Relaxed point defects in K2BeS2 (Ibam)

Each is one defect in a periodic cell, named by the atoms that it adds and removes. Nearby atoms may have rearranged, and its site needn't be the most stable one. Unless it was free, the lattice is the bulk crystal's, which may come from another functional.

S in place of one Be atom (Be9K20S21, charge -1, atomic moments summing to 0.7 μB), loosely relaxed in r2SCAN:
50
Lattice="-3.2784 6.2166 8.6528 3.2784 6.2166 -8.6528 -9.8351 6.2166 -2.8843" pbc="T T T"
K 0.933 7.849 -8.882
S -5.347 11.094 -8.313
Be -6.481 12.324 -7.051
K -7.607 8.147 -5.992
S -4.377 7.327 -5.751
K -1.094 7.998 -5.772
S -7.76 11.319 -5.671
S -5.408 13.568 -5.651
K -4.293 10.542 -5.578
K -8.786 14.373 -5.54
S 2.026 7.375 -5.407
Be -3.27 6.148 -4.334
Be -6.583 12.423 -4.251
S -8.61 7.43 -3.248
K -2.244 10.545 -3.078
K -1.045 4.347 -2.925
S -4.424 5 -2.901
S -2.165 7.333 -2.919
K -5.479 7.992 -2.908
K -8.77 10.6 -2.816
S -5.485 11.218 -2.831
S -7.667 13.607 -2.787
K -4.411 14.252 -2.842
K -7.948 16.917 -2.666
Be -3.276 6.145 -1.488
Be -6.566 12.375 -1.378
S -9.899 8.055 -1.315
S -1.209 11.109 -0.332
S -2.179 4.974 -0.067
S -4.367 7.34 -0.059
K -1.124 7.986 -0.055
K -5.472 4.314 -0.015
K -4.35 10.543 -0.005
S -5.452 13.552 0.037
K -8.702 14.193 0.041
S -7.642 11.181 0.055
K -7.47 7.82 0.173
Be -3.264 6.164 1.361
Be -6.545 12.354 1.469
K -1.886 10.665 2.66
S -4.353 5.006 2.81
S -2.166 7.393 2.777
K -5.425 8.04 2.814
S -11.927 11.319 2.784
K -1.08 4.423 2.852
K -8.786 10.569 2.91
S -5.396 11.216 2.885
Be -3.26 6.21 4.243
S -4.433 7.351 5.625
Be -3.341 6.145 7.071

K in place of one S atom (Be10K21S19, charge +1), loosely relaxed in r2SCAN:
50
Lattice="-3.2784 6.2166 8.6528 3.2784 6.2166 -8.6528 -9.8351 6.2166 -2.8843" pbc="T T T"
Be -6.576 12.368 -10.106
K 1.009 7.893 -8.647
S -5.511 11.181 -8.636
Be -6.578 12.365 -7.181
S -4.35 7.3 -5.789
S 2.177 7.325 -5.766
K -1.095 7.953 -5.751
K -4.362 10.538 -5.774
S -5.414 13.49 -5.776
K -8.697 14.262 -5.765
S -7.75 11.217 -5.628
Be -3.252 6.076 -4.361
Be -6.506 12.404 -4.297
K -8.213 9.28 -2.963
K -1.12 4.265 -2.918
S -4.394 4.965 -2.934
K -5.151 7.999 -2.916
K -2.152 10.597 -2.87
S -5.436 11.177 -2.886
S -7.379 13.817 -2.889
K -4.268 14.209 -2.881
K -7.598 16.94 -2.87
S -2.097 7.243 -2.848
K -9.452 11.939 -2.793
Be -3.321 6.054 -1.453
Be -6.505 12.407 -1.475
S -7.753 11.203 -0.146
K -5.545 4.255 -0.024
S -2.428 4.768 -0.005
S -4.434 7.274 -0.008
K -1.448 8.27 -0.018
K -4.436 10.514 -0.009
S -1.126 11.274 0.002
S -5.419 13.482 0.02
K -8.657 14.262 -0.033
K -7.604 7.9 0.121
Be -3.344 6.072 1.439
Be -6.572 12.343 1.403
K -10.813 14.125 2.676
S -2.125 7.253 2.79
S -5.479 11.13 2.83
K -1.166 4.24 2.931
S -4.419 4.978 2.934
K -5.445 7.949 2.918
K -8.748 10.5 2.856
K -2.198 10.566 2.918
S -11.982 11.225 2.918
Be -3.248 6.147 4.334
S -4.275 7.378 5.804
Be -3.247 6.175 7.266

K in place of one S atom (Be10K21S19, charge +3), relaxed in r2SCAN:
50
Lattice="-3.2784 6.2166 8.6528 3.2784 6.2166 -8.6528 -9.8351 6.2166 -2.8843" pbc="T T T"
Be -6.74 12.069 -9.718
S -7.572 13.598 -8.751
K 0.677 7.869 -8.649
S -5.368 11.21 -8.615
Be -6.486 12.406 -7.142
K -7.448 8.081 -6.004
S -4.397 7.343 -5.778
K -4.314 10.559 -5.755
S -7.679 11.274 -5.782
S -5.383 13.559 -5.787
K -1.166 8.011 -5.75
Be -3.297 6.166 -4.342
Be -6.495 12.455 -4.349
K -2.321 10.518 -2.963
K -8.99 11.333 -2.978
K -1.178 4.387 -2.924
S -4.426 5.059 -2.875
S -2.122 7.326 -2.868
K 1.11 8.047 -2.929
K -5.189 8.103 -2.876
S -5.468 11.238 -2.914
S -7.52 13.758 -2.938
K -4.373 14.293 -2.906
K -7.545 16.79 -2.874
K -9.312 8.317 -2.803
Be -6.542 12.424 -1.483
Be -3.27 6.147 -1.432
S -7.722 11.191 -0.123
K -8.684 14.222 -0.063
K -5.429 4.331 0.036
S -2.208 4.883 0.016
S -4.328 7.339 0.028
K -1.154 8.127 -0.019
K -10.901 10.579 0.013
K -4.465 10.559 -0.005
S -0.843 11.419 -0.006
S -5.527 13.552 0.004
K -7.439 8.025 0.229
Be -6.604 12.377 1.421
Be -3.252 6.152 1.457
S -2.105 7.353 2.85
K -8.692 10.539 2.868
S -5.498 11.192 2.855
S -11.865 11.269 2.875
S -4.336 5.034 2.972
K -5.407 7.991 2.953
K -2.395 10.517 2.999
Be -3.162 6.208 4.274
S -4.22 7.446 5.901
Be -3.411 5.9 6.859

K in place of one S atom (Be10K21S19, charge -1), relaxed in r2SCAN:
50
Lattice="-3.2784 6.2166 8.6528 3.2784 6.2166 -8.6528 -9.8351 6.2166 -2.8843" pbc="T T T"
Be -6.759 12.084 -10.403
S -5.556 11.175 -8.769
K 0.729 7.658 -8.691
Be -6.577 12.461 -7.37
S 2.145 7.338 -5.974
S -5.379 13.686 -5.943
K -4.468 10.618 -5.822
S -7.62 11.41 -5.816
K -8.711 14.278 -5.833
S -4.295 7.406 -5.73
K -7.59 7.885 -5.651
K -1.072 8.015 -5.739
Be -6.428 12.632 -4.415
Be -3.197 6.181 -4.311
K -8.718 11.332 -2.961
K -4.265 14.389 -2.957
K -1.053 4.295 -2.922
S -4.27 5.029 -2.873
K -5.132 8.274 -2.869
K -2.25 10.491 -2.93
S -5.334 11.539 -2.934
S -7.467 13.94 -2.944
S -2.014 7.273 -2.839
K -9.571 8.633 -2.821
Be -6.47 12.637 -1.488
Be -3.192 6.125 -1.403
Be -0.192 12.077 -1.141
K -7.567 7.904 -0.13
K -4.659 10.472 -0.063
S -7.7 11.396 -0.051
K -5.506 4.416 -0.015
S -1.561 10.892 0.004
S -5.503 13.711 0.037
K -8.761 14.295 0.012
S -2.135 4.869 0.059
S -4.278 7.284 0.059
K -1.076 7.94 0.073
K -10.916 10.522 0.129
Be -6.57 12.487 1.434
Be -3.244 6.104 1.513
S -4.412 4.987 2.936
K -5.395 7.979 2.914
K -8.72 10.649 2.881
S -5.444 11.218 2.851
S -2.143 7.259 2.988
K -2.229 10.505 2.961
Be -3.291 6.122 4.465
K -10.714 10.941 5.768
S -2.264 4.913 5.891
S -4.385 7.294 5.921

K in place of one S atom (Be10K21S19, charge +2, atomic moments summing to 0.4 μB), relaxed in r2SCAN:
50
Lattice="-3.2784 6.2166 8.6528 3.2784 6.2166 -8.6528 -9.8351 6.2166 -2.8843" pbc="T T T"
Be -6.711 12.182 -9.885
S -5.411 11.208 -8.675
Be -6.54 12.337 -7.173
S 2.115 7.224 -5.772
S -4.337 7.291 -5.805
K -1.119 7.945 -5.769
K -4.323 10.544 -5.786
S -7.618 11.143 -5.752
S -5.434 13.531 -5.812
K -8.754 14.114 -5.721
Be -3.261 6.091 -4.356
Be -6.48 12.373 -4.346
K -8.248 9.881 -3.037
K -2.216 10.526 -2.966
K -1.072 4.331 -2.862
S -4.418 4.976 -2.936
S -2.145 7.271 -2.885
K -5.263 7.986 -2.937
S -5.353 11.203 -2.912
S -7.489 13.635 -2.91
K -4.305 14.235 -2.913
K -7.614 16.857 -2.93
K -9.769 12.246 -1.78
Be -3.32 6.085 -1.484
Be -6.455 12.369 -1.478
K -1.471 8.32 -0.136
S -7.624 11.148 -0.069
K -2.243 1.697 -0.04
K -5.46 4.264 -0.047
S -2.311 4.838 -0.037
S -4.424 7.285 -0.029
K -7.602 7.932 0.035
K -4.384 10.523 0.004
S -0.969 11.341 -0.041
S -5.38 13.481 0.001
K -8.443 14.369 0.054
Be -3.337 6.095 1.396
Be -6.504 12.321 1.436
K -10.789 14.09 2.714
S -2.117 7.258 2.792
K -8.721 10.511 2.837
S -11.995 11.159 2.846
S -4.412 4.985 2.889
K -5.495 7.952 2.872
S -5.438 11.133 2.874
K -1.336 4.038 2.97
K -2.289 10.453 2.979
Be -3.26 6.147 4.262
S -4.287 7.367 5.744
Be -3.349 6.039 6.973

Be in place of one S atom (Be11K20S19, charge +2), relaxed in r2SCAN:
50
Lattice="-3.2784 6.2166 8.6528 3.2784 6.2166 -8.6528 -9.8351 6.2166 -2.8843" pbc="T T T"
Be -6.664 12.293 -9.601
S -5.415 11.216 -8.568
Be -6.553 12.432 -7.08
S -4.376 7.4 -5.761
K -7.537 8.078 -5.843
S -5.446 13.614 -5.758
S 2.125 7.39 -5.713
K -1.134 8.063 -5.75
K -4.35 10.598 -5.727
S -7.675 11.257 -5.748
Be -3.279 6.23 -4.32
Be -6.548 12.44 -4.304
K -2.307 10.559 -2.995
S -4.387 5.065 -2.875
Be -9.14 7.06 -2.889
S -2.163 7.415 -2.874
K -5.443 8.06 -2.886
K -8.714 10.62 -2.89
S -5.435 11.272 -2.881
S -7.671 13.601 -2.879
K -4.389 14.285 -2.895
K -7.502 16.734 -2.891
K -1.116 4.432 -2.848
K 1.055 8.011 -2.84
Be -3.277 6.242 -1.444
Be -6.546 12.439 -1.438
K -10.855 10.623 -0.075
K -2.355 1.932 -0.011
K -5.438 4.401 0.011
S -2.145 5.068 -0.01
S -4.375 7.414 -0.002
K -1.052 8.024 -0.006
K -4.449 10.599 0.01
S -7.647 11.251 -0.005
S -0.666 11.691 -0.021
S -5.442 13.612 0.002
K -8.716 14.218 0.003
K -7.585 8.072 0.062
Be -3.263 6.233 1.41
Be -6.554 12.443 1.449
S -2.124 7.405 2.844
K -5.51 8.048 2.83
S -11.941 11.226 2.769
S -4.378 5.06 2.861
K -8.685 10.603 2.865
S -5.444 11.269 2.892
K -2.334 10.537 3.013
Be -3.242 6.23 4.173
S -4.386 7.416 5.69
Be -3.348 6.093 6.69

Be in place of one S atom (Be11K20S19, charge +4), loosely relaxed in r2SCAN:
50
Lattice="-3.2784 6.2166 8.6528 3.2784 6.2166 -8.6528 -9.8351 6.2166 -2.8843" pbc="T T T"
Be -6.57 12.122 -9.762
S -5.477 11.175 -8.486
Be -6.256 12.083 -6.805
S 2.367 7.668 -6.743
K -7.509 8.03 -5.876
K -1.151 7.984 -5.8
S -7.67 11.186 -5.752
S -5.41 13.54 -5.76
S -4.456 7.277 -5.744
K -4.19 10.372 -5.62
Be -3.274 6.2 -4.309
Be -6.554 12.374 -4.266
K 1.118 7.955 -2.98
S -2.18 7.494 -2.932
K -5.32 8.088 -2.887
K -8.754 10.512 -2.914
K -2.219 10.612 -2.92
S -5.409 11.248 -2.886
S -7.717 13.514 -2.932
K -4.422 14.204 -2.875
K -7.385 16.583 -2.928
K -1.063 4.568 -2.848
S -4.298 5.011 -2.776
Be -6.598 12.391 -1.455
Be -3.214 6.344 -1.423
K -10.677 10.702 -0.173
K -3.064 2.769 -0.052
Be -0.849 0.837 0.028
K -5.634 4.636 0.008
S -1.939 5.402 0.004
S -4.391 7.49 0.007
K -0.992 8.164 -0.043
K -4.43 10.664 0.011
S -7.618 11.16 -0.018
S -0.56 11.243 -0.026
S -5.609 13.638 -0.009
K -8.749 14.146 -0.032
K -7.577 8.053 0.096
Be -3.226 6.355 1.347
Be -6.604 12.396 1.446
S -4.324 4.994 2.776
S -2.214 7.482 2.918
K -5.41 8.054 2.949
K -8.632 10.526 2.887
K -2.322 10.599 2.937
S -5.438 11.251 2.901
Be -2.984 5.934 3.904
S -2.151 5.014 5.568
Be -3.189 5.984 6.893
S -3.959 7.811 6.868

Be in place of one S atom (Be11K20S19, charge -2, atomic moments summing to 1 μB), relaxed in r2SCAN:
50
Lattice="-3.2784 6.2166 8.6528 3.2784 6.2166 -8.6528 -9.8351 6.2166 -2.8843" pbc="T T T"
Be -6.498 12.55 -9.999
S -5.521 11.177 -8.5
Be -6.626 12.406 -7.135
K -7.666 8.026 -5.834
K -1.059 8.055 -5.762
S -4.316 7.406 -5.748
K -4.394 10.628 -5.699
S -7.671 11.274 -5.654
S -5.47 13.648 -5.725
K -8.755 14.244 -5.676
S 2.007 7.29 -5.617
Be -3.222 6.194 -4.323
Be -6.544 12.478 -4.265
S -4.349 5.037 -2.913
S -2.109 7.359 -2.89
Be -8.749 7.462 -2.902
K -5.442 8.086 -2.907
K -2.155 10.575 -2.875
K -4.35 14.295 -2.868
K -7.776 16.996 -2.894
K -1.023 4.27 -2.834
K -8.681 10.649 -2.822
S -5.391 11.337 -2.834
S -7.637 13.671 -2.812
Be -3.253 6.204 -1.473
Be -6.512 12.484 -1.395
K -5.563 4.429 -0.108
S -4.365 7.405 -0.052
K -2.041 1.771 -0.022
S -2.169 5.038 -0.047
K -7.673 8.028 0.044
K -1.078 8.061 -0.001
K -4.316 10.637 0.007
S -1.106 11.247 -0.012
S -7.628 11.299 0.047
S -5.393 13.638 0.037
K -8.753 14.246 0.037
Be -3.293 6.184 1.369
Be -6.515 12.451 1.467
S -4.468 5.016 2.75
K -1.078 4.254 2.778
S -2.173 7.329 2.809
K -5.511 8.037 2.769
K -2.138 10.564 2.88
K -8.834 10.688 2.898
S -5.395 11.246 2.886
Be -3.338 6.145 4.218
S -2.255 4.927 5.586
S -4.539 7.285 5.567
Be -3.204 6.329 7.079

Be in place of one S atom (Be11K20S19, charge -4), loosely relaxed in r2SCAN:
50
Lattice="-3.2784 6.2166 8.6528 3.2784 6.2166 -8.6528 -9.8351 6.2166 -2.8843" pbc="T T T"
S -5.409 10.915 -8.275
Be -6.539 12.272 -7.16
S -4.298 7.34 -5.7
K -0.993 8.024 -5.733
S -5.41 13.605 -5.714
K -8.671 14.166 -5.731
S 2.067 7.215 -5.65
S -7.641 11.271 -5.645
K -4.338 10.536 -5.516
Be -3.189 6.162 -4.303
Be -6.523 12.47 -4.267
S -4.286 4.997 -2.893
S -2.064 7.357 -2.897
Be -8.67 7.731 -2.913
K -5.444 8.118 -2.9
K -2.032 10.58 -2.901
K -4.355 14.288 -2.902
K -8.064 17.121 -2.889
K -0.932 4.204 -2.801
K -8.686 10.728 -2.834
S -5.366 11.404 -2.798
S -7.623 13.709 -2.81
Be -10.068 6.878 -1.781
Be -3.232 6.225 -1.486
Be -6.539 12.492 -1.376
K -10.769 10.315 -0.316
K -5.645 4.472 -0.156
K -2.527 2.063 -0.147
S -2.115 5.141 -0.077
S -4.372 7.402 -0.068
K -7.737 7.872 0.043
K -1.092 8.153 -0.014
K -4.461 10.582 0.001
S -1.427 11.36 -0.04
S -7.603 11.271 0.096
S -5.498 13.675 0.068
K -8.787 14.125 0.095
Be -3.277 6.191 1.343
Be -6.515 12.425 1.514
S -4.458 4.981 2.674
S -2.165 7.316 2.778
K -5.447 8.004 2.774
K -11.01 14.111 2.811
K -2.026 10.546 2.866
K -8.857 10.647 2.939
S -5.343 11.226 2.919
Be -3.254 6.028 4.188
S -2.111 4.692 5.287
S -4.498 7.247 5.56
Be -3.508 6.795 7.536

Be in place of one S atom (Be11K20S19, charge +3, atomic moments summing to 0.4 μB), loosely relaxed in r2SCAN:
50
Lattice="-3.2784 6.2166 8.6528 3.2784 6.2166 -8.6528 -9.8351 6.2166 -2.8843" pbc="T T T"
Be -6.44 12.177 -9.916
S -5.463 11.173 -8.523
Be -6.241 12.077 -6.849
S 2.341 7.68 -6.712
K -7.574 8.019 -5.786
K -1.137 7.986 -5.797
S -7.661 11.197 -5.767
S -5.385 13.519 -5.764
S -4.472 7.268 -5.738
K -4.182 10.363 -5.616
Be -3.276 6.195 -4.309
Be -6.549 12.368 -4.273
K 1.131 7.97 -3.007
K -1.057 4.545 -2.865
S -2.193 7.497 -2.937
K -5.381 8.046 -2.87
K -8.747 10.463 -2.918
K -2.188 10.669 -2.873
S -5.422 11.238 -2.877
S -7.7 13.529 -2.94
K -4.408 14.207 -2.857
K -7.471 16.67 -2.913
S -4.298 5.004 -2.784
Be -6.608 12.395 -1.453
Be -3.218 6.339 -1.428
K -10.694 10.684 -0.153
Be -0.633 0.921 0.017
K -3.023 2.683 -0.022
K -5.62 4.624 -0.002
S -1.947 5.387 -0.005
S -4.382 7.489 0.012
K -7.607 8.026 0.034
K -0.988 8.149 -0.048
K -4.389 10.678 0.007
S -7.626 11.167 -0.011
S -0.796 11.21 -0.023
S -5.636 13.651 -0.003
K -8.772 14.16 -0.013
Be -3.218 6.348 1.358
Be -6.609 12.399 1.45
S -4.314 4.999 2.793
S -2.209 7.477 2.932
K -8.643 10.519 2.905
K -2.244 10.674 2.867
S -5.432 11.255 2.894
K -5.385 8.06 2.956
Be -2.977 5.934 3.951
S -2.141 5.012 5.611
S -4.114 7.757 6.764
Be -3.154 5.982 7.015

Be in place of one S atom (Be11K20S19, charge +1, atomic moments summing to 0.6 μB), relaxed in r2SCAN:
50
Lattice="-3.2784 6.2166 8.6528 3.2784 6.2166 -8.6528 -9.8351 6.2166 -2.8843" pbc="T T T"
Be -6.563 12.422 -9.689
S -5.452 11.204 -8.52
Be -6.581 12.418 -7.082
K -7.578 8.057 -5.855
S -4.38 7.393 -5.765
S 2.097 7.383 -5.652
K -1.111 8.062 -5.748
K -4.348 10.604 -5.707
S -7.69 11.248 -5.699
S -5.457 13.609 -5.73
Be -3.275 6.225 -4.33
Be -6.555 12.434 -4.285
K -1.1 4.408 -2.88
S -4.397 5.061 -2.893
Be -9.1 6.995 -2.886
S -2.171 7.418 -2.886
K -5.459 8.058 -2.898
K -8.715 10.582 -2.866
K -2.216 10.608 -2.944
S -5.427 11.268 -2.859
S -7.675 13.596 -2.851
K -4.374 14.28 -2.892
K -7.564 16.76 -2.892
K 1.058 8.022 -2.822
Be -3.274 6.232 -1.462
Be -6.539 12.436 -1.423
K -10.89 10.602 -0.073
K -2.285 1.892 -0.007
K -5.47 4.4 -0.013
S -2.145 5.062 -0.029
S -4.379 7.41 -0.033
K -1.066 8.06 -0.011
K -4.4 10.608 0.013
S -7.642 11.245 0.006
S -0.721 11.63 -0.017
S -5.428 13.609 0.012
K -8.728 14.218 0.011
K -7.608 8.04 0.074
Be -3.273 6.227 1.393
Be -6.546 12.437 1.454
S -4.4 5.055 2.819
S -2.143 7.399 2.817
K -5.506 8.056 2.813
K -8.729 10.611 2.862
S -5.432 11.267 2.885
K -2.241 10.582 2.952
Be -3.276 6.222 4.182
S -2.148 5.005 5.619
S -4.429 7.409 5.633
Be -3.257 6.227 6.785

Be in place of one S atom (Be11K20S19, charge -1, atomic moments summing to 1.4 μB), relaxed in r2SCAN:
50
Lattice="-3.2784 6.2166 8.6528 3.2784 6.2166 -8.6528 -9.8351 6.2166 -2.8843" pbc="T T T"
Be -6.576 12.436 -10.115
S -5.496 11.212 -8.616
Be -6.595 12.414 -7.202
S -4.341 7.402 -5.752
K -7.678 8.011 -5.776
K -1.071 8.047 -5.766
K -4.389 10.618 -5.755
S -5.456 13.632 -5.778
S 2.082 7.325 -5.727
S -7.655 11.265 -5.725
K -8.741 14.245 -5.745
Be -3.238 6.198 -4.32
Be -6.538 12.47 -4.313
S -4.357 5.039 -2.894
S -2.12 7.365 -2.883
Be -8.701 7.508 -2.899
K -5.387 8.1 -2.897
K -2.182 10.575 -2.89
K -8.727 10.715 -2.863
S -5.408 11.327 -2.869
S -7.636 13.666 -2.864
K -4.355 14.289 -2.883
K -7.674 16.912 -2.893
K -1.052 4.32 -2.838
Be -3.258 6.207 -1.45
Be -6.527 12.48 -1.424
K -5.515 4.42 -0.059
K -2.142 1.809 -0.018
S -2.17 5.047 -0.008
S -4.377 7.397 -0.017
K -7.684 8.025 -0.009
K -1.078 8.042 0.007
K -4.367 10.614 0.002
S -1.154 11.221 -0.007
S -7.634 11.287 0.021
S -5.411 13.631 0.016
K -8.746 14.255 0.019
Be -3.283 6.205 1.417
Be -6.532 12.453 1.454
K -1.085 4.316 2.836
S -4.427 5.022 2.823
K -5.48 8.028 2.839
S -2.166 7.347 2.875
K -2.175 10.577 2.898
K -8.773 10.662 2.894
S -5.415 11.252 2.882
Be -3.315 6.167 4.295
S -2.22 4.973 5.706
S -4.47 7.317 5.697
Be -3.292 6.212 7.207

Be in place of one S atom (Be11K20S19, charge -3, atomic moments summing to 0.5 μB), loosely relaxed in r2SCAN:
50
Lattice="-3.2784 6.2166 8.6528 3.2784 6.2166 -8.6528 -9.8351 6.2166 -2.8843" pbc="T T T"
Be -6.837 13.124 -10.397
S -5.411 10.949 -8.311
Be -6.543 12.27 -7.157
S -4.324 7.322 -5.706
K -1.034 8.026 -5.729
S -7.66 11.23 -5.651
S -5.428 13.575 -5.715
K -8.685 14.159 -5.725
S 2.047 7.245 -5.635
K -4.326 10.528 -5.558
Be -3.203 6.152 -4.307
Be -6.541 12.435 -4.274
S -4.288 4.982 -2.882
S -2.086 7.368 -2.9
Be -8.681 7.699 -2.913
K -5.431 8.085 -2.893
K -2.025 10.599 -2.875
K -4.383 14.262 -2.901
K -8.04 17.12 -2.909
K -0.956 4.232 -2.834
K -8.694 10.642 -2.837
S -5.392 11.346 -2.805
S -7.651 13.659 -2.821
Be -3.22 6.223 -1.481
Be -6.555 12.458 -1.387
K -10.784 10.352 -0.266
K -2.549 2.101 -0.107
K -5.625 4.482 -0.139
S -2.074 5.151 -0.069
S -4.34 7.417 -0.062
K -1.073 8.16 -0.015
K -4.396 10.614 0.009
S -1.342 11.489 -0.037
K -7.703 7.868 0.073
S -7.61 11.233 0.074
S -5.508 13.652 0.055
K -8.764 14.141 0.082
Be -3.25 6.205 1.356
Be -6.535 12.405 1.5
S -4.428 4.987 2.687
S -2.152 7.332 2.795
K -5.454 8.006 2.772
K -2.029 10.558 2.848
K -10.962 14.097 2.792
K -8.839 10.607 2.934
S -5.356 11.223 2.9
Be -3.239 6.037 4.198
S -2.118 4.722 5.351
S -4.51 7.279 5.559
Be -3.541 6.859 7.457

Be in place of one K atom (Be11K19S20, charge +1), loosely relaxed in r2SCAN:
50
Lattice="-3.2784 6.2166 8.6528 3.2784 6.2166 -8.6528 -9.8351 6.2166 -2.8843" pbc="T T T"
Be -6.785 12.143 -9.702
S -5.462 11.194 -8.504
Be -6.514 12.414 -7.099
S -4.265 7.408 -5.769
K -1.089 7.993 -5.796
K -4.263 10.606 -5.654
S -5.481 13.535 -5.701
S 2.126 7.277 -5.631
S -7.804 11.168 -5.585
Be -3.21 6.167 -4.309
Be -6.667 12.505 -4.264
Be -7.533 10.095 -3.817
S -8.485 8.383 -3.32
S -4.381 5.007 -2.897
K -5.33 7.919 -2.916
S -5.833 11.008 -2.933
S -7.644 13.692 -2.85
S -2.139 7.363 -2.843
K 1.067 8.153 -2.835
K -2.039 10.567 -2.78
K -4.39 14.242 -2.849
K -1.071 4.328 -2.644
Be -3.326 6.182 -1.417
Be -6.715 12.377 -1.408
K -7.751 8.135 -0.185
K -10.816 10.647 -0.184
S -5.371 13.459 -0.064
K -2.017 1.921 0.049
K -5.443 4.269 0.015
S -2.304 5.026 0.023
S -4.52 7.338 -0.009
K -1.022 7.888 0.024
K -4.431 10.515 -0.015
S -0.789 11.51 0.012
K -8.67 14.245 -0.028
S -7.716 11.276 0.064
Be -3.367 6.188 1.423
Be -6.525 12.391 1.446
K -10.651 14.199 2.501
S -2.222 7.398 2.793
S -4.397 5.004 2.937
K -5.556 8.001 2.851
K -8.707 10.581 2.89
S -5.445 11.193 2.901
S -11.894 11.412 2.874
K -2.392 10.496 3.034
Be -3.272 6.244 4.268
S -4.458 7.383 5.698
K -10.877 10.765 5.791
Be -3.176 6.459 7.024

One K vacancy (Be20K39S40, charge -1), relaxed in r2SCAN:
99
Lattice="6.5567 -12.4331 0 13.1134 0 5.7686 -9.8351 -6.2166 8.6528" pbc="T T T"
Be 6.557 -12.465 1.427
Be 3.224 -6.222 1.432
K 5.64 -8.013 2.665
K 8.684 -10.55 2.802
K 4.369 -14.26 2.889
S 5.453 -11.273 2.883
S 11.984 -11.263 2.871
K 2.21 -10.588 2.867
S 2.128 -7.383 2.889
S 8.759 -7.392 2.908
S 4.39 -5.065 2.864
K 1.078 -4.397 2.892
K 7.673 -4.423 2.867
K 4.359 -1.835 2.873
S 1.116 -1.193 2.885
Be 0.026 -12.427 4.336
Be 6.566 -12.445 4.319
Be 13.115 -12.427 4.314
Be -3.293 -6.215 4.343
Be 3.289 -6.241 4.301
Be 9.843 -6.22 4.317
S -1.059 -13.61 5.743
K 10.912 -10.61 5.743
K 7.644 -8.046 5.748
S 4.408 -7.397 5.733
K 8.757 -14.263 5.773
K 2.187 -14.248 5.773
S 5.467 -13.621 5.778
S 12.006 -13.605 5.763
S 1.132 -11.254 5.769
S 7.684 -11.275 5.759
S 14.236 -11.259 5.751
K -2.156 -10.637 5.785
K 4.377 -10.609 5.755
K 17.563 -10.575 5.765
K 1.096 -8.055 5.769
K 14.167 -8.041 5.771
S -2.178 -7.396 5.779
S 10.95 -7.386 5.789
S -4.411 -5.047 5.787
S 2.181 -5.049 5.766
S 8.714 -5.049 5.781
S 15.218 -5.028 5.766
K -1.081 -4.406 5.781
K 5.47 -4.401 5.755
K 12.009 -4.4 5.776
K 8.754 -1.83 5.753
S 11.978 -1.21 5.768
Be 6.579 -12.444 7.223
Be 13.127 -12.423 7.204
Be -3.294 -6.215 7.224
Be 3.293 -6.226 7.195
Be 9.828 -6.215 7.219
Be -0.04 -12.5 7.254
S -2.185 -17.537 8.65
K 4.365 -14.257 8.65
S 14.253 -13.59 8.636
S 12.012 -11.253 8.643
K 2.162 -10.627 8.649
K -7.636 -8.06 8.647
K -1.096 -8.063 8.648
K 5.467 -8.049 8.643
S 2.183 -7.402 8.639
K 1.013 -16.787 8.654
K 10.936 -14.255 8.671
S -5.582 -13.624 8.654
S 1.167 -13.603 8.652
S 7.7 -13.614 8.685
S -1.114 -11.277 8.65
S 5.466 -11.271 8.651
K -4.32 -10.722 8.656
K 8.76 -10.618 8.667
K 12.018 -8.039 8.669
S -4.398 -7.403 8.654
S 8.709 -7.385 8.664
S 4.399 -5.053 8.655
S -2.17 -5.042 8.655
S 10.937 -5.043 8.673
K 1.109 -4.388 8.671
K 7.63 -4.383 8.68
Be -0.048 -12.501 10.048
Be 6.574 -12.457 10.116
Be -3.291 -6.215 10.088
Be 3.284 -6.227 10.097
S 8.732 -17.489 11.537
K 5.488 -16.815 11.535
K 2.172 -14.249 11.532
S 5.414 -13.604 11.53
S 1.113 -11.261 11.531
K 4.345 -10.622 11.519
K 1.099 -8.057 11.525
S -2.171 -7.395 11.526
S 4.39 -7.409 11.529
K 11.964 -16.769 11.619
S 7.675 -11.283 11.557
K 7.633 -8.057 11.552
K 8.921 -14.224 11.758
Be 6.505 -12.44 12.987
Be 3.279 -6.251 12.99
